Relaxed structures from a DFT study of one Mn atom on free-standing pristine graphene, at 4% biaxial tension

They can include metastable forms and reference structures, such as a clean host or a free molecule. Learned potentials proposed many of the starting structures, and made any amorphous part.

A slab (C72Mn, net moment 3 μB), relaxed in r2SCAN+rVV10:
73
Lattice="15.3176 0 0 -7.6588 13.2655 0 0 0 14" pbc="T T F"
C 1.286 0.744 5.987
C 3.835 0.739 6.003
C 6.383 0.736 6.003
C 8.932 0.736 5.999
C 11.481 0.739 5.996
C 14.029 0.743 5.986
C -0.001 1.488 5.986
C 2.563 1.481 6.002
C 5.107 1.475 6.005
C 7.657 1.474 6.001
C 10.207 1.475 5.997
C 12.752 1.481 5.996
C 5.106 2.949 6.01
C 7.658 2.948 6.004
C 10.209 2.949 5.998
C -0.001 2.961 6.001
C 2.556 2.953 6.008
C 12.759 2.953 5.998
C -1.28 3.692 6.001
C 1.277 3.692 6.008
C 3.83 3.688 6.013
C 6.381 3.686 6.009
C 8.933 3.686 6.002
C 11.484 3.687 5.999
C -1.278 5.162 6.006
C 1.276 5.162 6.013
C 3.829 5.161 6.017
C 6.381 5.159 6.013
C 8.934 5.159 6.005
C 11.487 5.161 6.002
C -2.556 5.898 6.004
C -0.001 5.898 6.011
C 2.553 5.898 6.017
C 5.104 5.896 6.017
C 7.657 5.895 6.01
C 10.21 5.896 6.004
C -2.554 7.37 6.006
C -0.001 7.371 6.011
C 2.552 7.37 6.017
C 5.103 7.368 6.016
C 7.657 7.368 6.01
C 10.212 7.368 6.005
C -3.831 8.105 6.004
C -1.278 8.107 6.008
C 1.275 8.107 6.014
C 3.827 8.105 6.016
C 6.38 8.104 6.012
C 8.934 8.104 6.006
C -3.828 9.579 6.003
C -1.277 9.58 6.006
C 1.275 9.58 6.01
C 3.826 9.579 6.011
C 6.379 9.574 6.007
C 8.936 9.574 6.003
C -5.103 10.313 6.002
C -2.553 10.317 6.003
C -0.002 10.318 6.006
C 2.55 10.317 6.008
C 5.1 10.313 6.006
C 7.657 10.305 6.002
C -5.096 11.785 6
C -2.551 11.79 6.002
C -0.001 11.792 6.003
C 2.549 11.791 6.002
C 5.094 11.785 6
C 7.657 11.778 5.986
C -6.373 12.522 5.988
C -3.825 12.527 6.001
C -1.276 12.53 6.002
C 1.273 12.529 6.001
C 3.821 12.527 5.999
C 6.37 12.522 5.985
Mn -7.651 13.264 8.015

A slab (C72Mn, net moment 3 μB), relaxed in r2SCAN+rVV10:
73
Lattice="15.3176 0 0 -7.6588 13.2655 0 0 0 14" pbc="T T F"
C 1.304 0.721 6.002
C 3.849 0.726 6.003
C 6.399 0.727 6.004
C 8.949 0.726 6.004
C 11.493 0.72 6.002
C 14.057 0.713 5.989
C 0.027 1.458 5.991
C 2.575 1.462 6.002
C 5.124 1.465 6.004
C 7.673 1.465 6.005
C 10.221 1.462 6.003
C 12.77 1.457 5.99
C 0.028 2.945 5.989
C 2.576 2.94 6.001
C 5.124 2.937 6.004
C 7.673 2.937 6.005
C 10.222 2.939 6.004
C 12.77 2.944 5.992
C -1.26 3.688 5.989
C 1.304 3.682 6
C 3.848 3.676 6.003
C 6.398 3.675 6.004
C 8.949 3.676 6.005
C 11.493 3.681 6.003
C 3.847 5.15 6.003
C 6.399 5.149 6.004
C 8.95 5.149 6.005
C -1.26 5.162 6.001
C 1.297 5.154 6.001
C 11.5 5.153 6.003
C -2.538 5.892 6.003
C 0.018 5.892 6.001
C 2.572 5.888 6.002
C 5.122 5.886 6.004
C 7.674 5.886 6.005
C 10.225 5.888 6.005
C -2.537 7.362 6.004
C 0.017 7.363 6.003
C 2.57 7.362 6.003
C 5.122 7.36 6.004
C 7.675 7.359 6.005
C 10.228 7.362 6.005
C -3.815 8.098 6.004
C -1.26 8.099 6.004
C 1.294 8.098 6.004
C 3.845 8.097 6.004
C 6.398 8.096 6.004
C 8.951 8.097 6.005
C -3.813 9.57 6.004
C -1.26 9.571 6.004
C 1.293 9.57 6.004
C 3.844 9.569 6.004
C 6.398 9.568 6.004
C 8.953 9.569 6.004
C -5.089 10.305 6.004
C -2.537 10.308 6.004
C 0.016 10.308 6.004
C 2.568 10.305 6.004
C 5.121 10.304 6.003
C 7.675 10.305 6.003
C -5.087 11.78 6.003
C -2.535 11.781 6.004
C 0.016 11.781 6.004
C 2.567 11.779 6.004
C 5.12 11.775 6.002
C 7.677 11.775 6.002
C -6.362 12.514 6.002
C -3.812 12.518 6.003
C -1.261 12.518 6.004
C 1.291 12.517 6.004
C 3.841 12.513 6.002
C 6.398 12.506 6.001
Mn -1.262 2.202 8.011

A slab (C72Mn, net moment 3 μB), relaxed in r2SCAN+rVV10:
73
Lattice="15.3176 0 0 -7.6588 13.2655 0 0 0 14" pbc="T T F"
C 1.266 0.709 5.987
C 3.831 0.715 6
C 6.375 0.721 6.001
C 8.926 0.722 6.001
C 11.476 0.721 6.001
C 14.02 0.715 5.998
C -0.021 1.452 5.987
C 2.554 1.453 5.989
C 5.102 1.457 6.001
C 7.651 1.46 6.001
C 10.199 1.46 6.001
C 12.748 1.457 5.999
C -0.021 2.939 5.989
C 2.554 2.94 5.987
C 5.102 2.935 6
C 7.651 2.932 6.002
C 10.2 2.932 6.001
C 12.749 2.934 6
C -1.298 3.676 6
C 1.267 3.683 5.987
C 3.83 3.677 5.999
C 6.375 3.671 6.001
C 8.925 3.67 6.001
C 11.475 3.671 6.001
C -1.291 5.148 6.001
C 3.824 5.149 6
C 6.374 5.145 6.001
C 8.926 5.144 6.002
C 11.477 5.144 6.001
C 1.267 5.157 5.999
C -2.565 5.883 6.001
C -0.012 5.887 6
C 2.545 5.887 6
C 5.098 5.883 6.001
C 7.649 5.881 6.002
C 10.2 5.882 6.002
C -2.563 7.357 6.001
C -0.01 7.357 6.001
C 2.544 7.358 6.001
C 5.097 7.357 6.001
C 7.649 7.355 6.001
C 10.202 7.354 6.001
C -3.84 8.092 6.001
C -1.288 8.093 6.002
C 1.267 8.094 6.001
C 3.821 8.093 6.001
C 6.372 8.092 6.001
C 8.925 8.091 6.001
C -3.838 9.564 6.001
C -1.286 9.566 6.002
C 1.267 9.566 6.002
C 3.82 9.565 6.001
C 6.371 9.564 6.001
C 8.925 9.564 6.001
C -5.116 10.3 6.001
C -2.563 10.301 6.001
C -0.01 10.303 6.002
C 2.543 10.303 6.001
C 5.095 10.3 6.001
C 7.648 10.299 6
C -5.114 11.77 6
C -2.56 11.775 6.001
C -0.009 11.776 6.002
C 2.543 11.776 6.001
C 5.094 11.774 6
C 7.647 11.77 5.999
C -6.393 12.501 5.998
C -3.835 12.509 6
C -1.285 12.513 6.001
C 1.266 12.513 6.001
C 3.818 12.512 6.001
C 6.368 12.508 5.999
Mn 1.264 2.193 8.013
